Relaxed crystal structures

KB3N3F (P-6), relaxed in r2SCAN:
{"group": "P-6", "cell": {"a": 4.328, "c": 6.44}, "sites": [["B", "3j", 0.3338, 0.001, 0], ["N", "3j", 0.6662, -0.001, 0], ["K", "1d", "1/3", "2/3", 0.5], ["F", "1f", "2/3", "1/3", 0.5]]}

KBOS (P-6), relaxed in LDA:
{"group": "P-6", "cell": {"a": 8.652, "c": 4.001}, "sites": [["K", "3k", 0.6427, 0.0336, 0.5], ["B", "3j", 0.1745, 0.0235, 0], ["S", "3j", 0.3938, 0.0627, 0], ["O", "3j", 0.8314, -0.0234, 0]]}

LaB2N3 (P-62m), relaxed in r2SCAN:
{"group": "P-62m", "cell": {"a": 4.7, "c": 3.605}, "sites": [["La", "1b", 0, 0, 0.5], ["B", "2c", "1/3", "2/3", 0], ["N", "3f", 0.3848, 0, 0]]}
